Relaxed surfaces of NiBr2S2Pt (P-3m1)

Miller indices refer to the conventional cell with roughly a = 3.6 Å, c = 33.8 Å. A slab's termination, or an adsorbate's site, needn't be the most stable one. Unless it was free, the lattice is the bulk crystal's, which may come from another functional.

A (0001) slab (6 Br, 3 Ni, 3 Pt and 6 S atoms, net moment 2 μB), relaxed in r2SCAN+rVV10 with the first 12 atoms held:
18
Lattice="3.5846 0 0 -1.7923 3.1044 0 0 0 44.7307" pbc="T T F"
Br 1.792 1.035 13.252
Ni 0 0 14.691
Br 0 2.07 16.128
S 1.792 1.035 19.202
Pt 0 0 20.418
S 0 2.07 21.62
S 1.792 1.035 24.228
Pt 0 0 25.436
S 0 2.07 26.644
S 1.792 1.035 29.252
Pt 0 0 30.454
S 0 2.07 31.67
Br 1.792 1.035 7.11
Ni 0 0 8.549
Br 0 2.07 9.988
Br 1.792 1.035 34.745
Ni 0 0 36.181
Br 0 2.07 37.621

A (10-16) slab (30 Br, 15 Ni, 15 Pt and 30 S atoms, net moment 10 μB), relaxed in r2SCAN+rVV10:
90
Lattice="3.5846 0 0 0 38.5697 0 0 0 28.7887" pbc="T T F"
Br 1.792 23.764 7.12
Br 0 30.726 7.253
S 0 17.308 7.4
Br 1.792 37.776 7.415
S 1.792 11.554 7.591
S 0 5.77 7.795
Ni 0 24.057 8.732
Pt 1.792 17.568 8.849
Ni 1.792 31.016 8.867
Pt 0 11.807 9.043
Ni 0 38.043 9.031
Pt 1.792 6.006 9.25
Br 0 21.867 9.863
S 1.792 15.561 10.01
Br 1.792 28.823 9.992
Br 0 35.832 10.125
S 0 9.793 10.206
S 0 18.168 10.324
Br 1.792 24.922 10.318
S 1.792 4.002 10.424
S 1.792 12.395 10.511
Br 0 31.877 10.452
Br 1.792 0.314 10.629
S 0 6.594 10.718
Pt 0 16.08 11.502
Ni 1.792 22.637 11.477
Ni 0 29.583 11.609
Pt 1.792 10.306 11.709
Ni 1.792 36.559 11.756
Pt 0 4.509 11.925
S 0 14.022 12.718
Br 1.792 20.393 12.661
Br 0 27.327 12.783
S 1.792 8.231 12.906
Br 1.792 34.287 12.898
S 1.792 16.654 12.985
S 0 2.415 13.104
Br 0 23.391 13.093
S 0 10.849 13.19
Br 1.792 30.333 13.218
S 1.792 5.049 13.402
Br 0 37.287 13.368
Pt 1.792 14.593 14.191
Ni 0 21.137 14.265
Pt 0 8.791 14.394
Ni 1.792 28.076 14.394
Ni 0 35.014 14.523
Pt 1.792 2.988 14.597
S 1.792 12.533 15.387
Br 0 18.864 15.421
S 0 6.732 15.598
Br 1.792 25.818 15.57
S 0 15.167 15.685
Br 0 32.76 15.696
S 1.792 0.928 15.804
S 1.792 9.35 15.882
Br 1.792 21.864 15.891
Br 0 28.824 16.006
S 0 3.56 16.071
Br 1.792 35.759 16.127
Pt 0 13.072 16.864
Ni 1.792 19.592 17.033
Pt 1.792 7.276 17.08
Ni 0 26.568 17.179
Pt 0 1.502 17.286
Ni 1.792 33.514 17.312
S 0 10.987 18.071
Br 1.792 17.268 18.159
S 1.792 5.186 18.277
Br 0 24.274 18.337
S 1.792 13.579 18.365
Br 1.792 31.229 18.47
S 0 37.984 18.465
S 0 7.789 18.583
Br 0 20.32 18.664
S 1.792 2.02 18.778
Br 1.792 27.328 18.796
Br 0 34.284 18.925
Pt 1.792 11.576 19.539
Pt 0 5.774 19.746
Ni 0 18.109 19.757
Pt 1.792 0.013 19.939
Ni 1.792 25.135 19.922
Ni 0 32.094 20.057
S 0 11.812 20.993
S 1.792 6.027 21.198
S 0 0.273 21.389
Br 1.792 18.375 21.374
Br 0 25.425 21.536
Br 1.792 32.387 21.669

A (0001) slab (6 Br, 3 Ni, 3 Pt and 6 S atoms, net moment 2 μB), relaxed in r2SCAN+rVV10 with the first 12 atoms held:
18
Lattice="3.5846 0 0 -1.7923 3.1044 0 0 0 44.9199" pbc="T T F"
S 1.792 1.035 12.136
Pt 0 0 13.344
S 0 2.07 14.552
S 1.792 1.035 17.16
Pt 0 0 18.363
S 0 2.07 19.579
Br 1.792 1.035 22.653
Ni 0 0 24.09
Br 0 2.07 25.529
Br 1.792 1.035 28.792
Ni 0 0 30.231
Br 0 2.07 31.67
S 1.792 1.035 7.085
Pt 0 0 8.305
S 0 2.07 9.507
Br 1.792 1.035 34.949
Ni 0 0 36.388
Br 0 2.07 37.827

A (01-16) slab (30 Br, 15 Ni, 15 Pt and 30 S atoms, net moment 10 μB), relaxed in r2SCAN+rVV10:
90
Lattice="3.5846 0 0 0 38.5697 0 0 0 26.3211" pbc="T T F"
Br 1.792 3.595 7.04
S 0 10.318 7.079
S 1.792 16.208 7.343
Br 0 35.253 7.271
Br 1.792 28.346 7.489
Ni 0 5.158 7.584
Br 1.792 6.954 7.631
Pt 1.792 11.697 7.614
S 0 22.096 7.687
S 0 13.277 7.799
Ni 1.792 36.815 7.816
Br 0 0.042 7.864
Pt 0 17.583 7.899
Ni 0 29.904 8.037
S 1.792 19.152 8.133
Br 1.792 31.703 8.096
Pt 1.792 23.47 8.237
S 0 25.042 8.48
S 1.792 11.785 9.919
Br 0 5.038 10.038
Ni 1.792 6.816 10.188
Pt 0 13.338 10.196
S 0 17.623 10.22
Br 1.792 36.687 10.269
Br 0 8.58 10.38
S 1.792 14.903 10.427
Ni 0 38.466 10.428
Pt 1.792 19.172 10.528
Br 0 29.769 10.49
Br 1.792 1.657 10.615
S 1.792 23.481 10.562
Ni 1.792 31.544 10.657
S 0 20.74 10.761
Pt 0 25.023 10.878
Br 0 33.302 10.855
S 1.792 26.595 11.104
S 0 13.362 12.593
Br 1.792 6.661 12.728
Pt 1.792 14.935 12.815
Ni 0 8.422 12.92
S 1.792 19.219 12.931
S 0 16.498 13.042
Br 0 38.305 12.965
Br 1.792 10.19 13.118
Ni 1.792 1.499 13.161
Pt 0 20.784 13.161
Br 1.792 31.378 13.203
S 0 25.07 13.279
Br 0 3.263 13.356
S 1.792 22.349 13.39
Ni 0 33.146 13.401
Pt 1.792 26.634 13.506
Br 1.792 34.907 13.593
S 0 28.206 13.728
S 1.792 14.973 15.217
Pt 0 16.545 15.443
Br 0 8.266 15.466
S 0 20.828 15.56
Br 1.792 1.341 15.706
Ni 1.792 10.025 15.664
Br 0 11.8 15.831
S 1.792 18.087 15.759
Pt 1.792 22.396 15.793
Ni 0 3.102 15.893
S 1.792 26.665 15.894
Br 0 32.988 15.941
Br 1.792 4.882 16.052
S 0 23.945 16.101
Pt 0 28.23 16.125
Ni 1.792 34.752 16.133
Br 0 36.53 16.283
S 1.792 29.783 16.402
S 0 16.526 17.841
Pt 1.792 18.098 18.084
Br 1.792 9.865 18.225
S 1.792 22.416 18.188
Ni 0 11.664 18.285
Pt 0 23.986 18.422
Br 0 2.956 18.457
Ni 1.792 4.753 18.505
S 0 28.292 18.522
S 0 19.472 18.634
Pt 1.792 29.871 18.708
Br 1.792 34.614 18.69
Ni 0 36.41 18.737
Br 1.792 13.222 18.832
Br 0 6.315 19.05
S 1.792 25.36 18.979
S 0 31.25 19.242
Br 1.792 37.973 19.281

A (10-10) slab (30 Br, 15 Ni, 15 Pt and 30 S atoms, net moment 10 μB), relaxed in r2SCAN+rVV10:
90
Lattice="3.5846 0 0 0 33.7741 0 0 0 28.707" pbc="T T F"
Br 0 4.974 6.885
Br 0 26.228 6.858
Br 0 32.515 6.859
S 0 10.796 7.113
S 0 15.64 7.136
S 0 20.588 7.14
Ni 1.792 6.045 8.134
Ni 1.792 27.339 8.071
Ni 1.792 33.593 8.103
Pt 1.792 11.754 8.236
Pt 1.792 16.66 8.212
Pt 1.792 21.599 8.22
Br 0 1.358 9.042
Br 0 28.9 8.984
Br 0 7.575 9.087
S 0 17.945 9.149
S 0 13.025 9.187
S 0 22.892 9.158
Br 1.792 4.693 10.193
Br 1.792 26.049 10.162
Br 1.792 32.255 10.169
S 1.792 10.656 10.274
S 1.792 15.581 10.258
S 1.792 20.522 10.263
Ni 0 27.526 11.15
Ni 0 6.15 11.217
Ni 0 33.72 11.186
Pt 0 11.861 11.291
Pt 0 16.787 11.266
Pt 0 21.728 11.267
Br 1.792 1.391 12.223
S 1.792 18.035 12.247
Br 1.792 28.978 12.185
Br 1.792 7.591 12.26
S 1.792 13.105 12.265
S 1.792 22.981 12.254
Br 0 4.747 13.343
Br 0 26.147 13.287
Br 0 32.328 13.317
S 0 10.695 13.399
S 0 15.64 13.373
S 0 20.573 13.358
Pt 1.792 21.812 14.337
Ni 1.792 27.589 14.316
Ni 1.792 0 14.354
Ni 1.792 6.185 14.391
Pt 1.792 11.962 14.37
Pt 1.792 16.887 14.354
S 0 13.201 15.349
S 0 18.134 15.334
S 0 23.079 15.308
Br 0 1.446 15.39
Br 0 7.627 15.42
Br 0 29.027 15.364
S 1.792 20.669 16.442
Br 1.792 26.183 16.447
Br 1.792 4.796 16.522
S 1.792 10.793 16.453
S 1.792 15.739 16.46
Br 1.792 32.383 16.484
Pt 0 12.046 17.44
Pt 0 16.987 17.441
Pt 0 21.913 17.416
Ni 0 0.055 17.521
Ni 0 27.624 17.49
Ni 0 6.249 17.557
S 1.792 13.252 18.444
S 1.792 18.193 18.449
S 1.792 23.118 18.433
Br 1.792 1.519 18.538
Br 1.792 7.725 18.545
Br 1.792 29.081 18.514
S 0 10.882 19.549
S 0 20.749 19.521
S 0 15.829 19.558
Br 0 26.2 19.62
Br 0 4.874 19.723
Br 0 32.416 19.665
Pt 1.792 12.175 20.487
Pt 1.792 17.114 20.495
Pt 1.792 22.02 20.471
Ni 1.792 0.181 20.604
Ni 1.792 6.435 20.636
Ni 1.792 27.729 20.573
S 0 13.186 21.567
S 0 18.134 21.571
S 0 22.978 21.594
Br 0 1.259 21.848
Br 0 7.546 21.849
Br 0 28.8 21.822
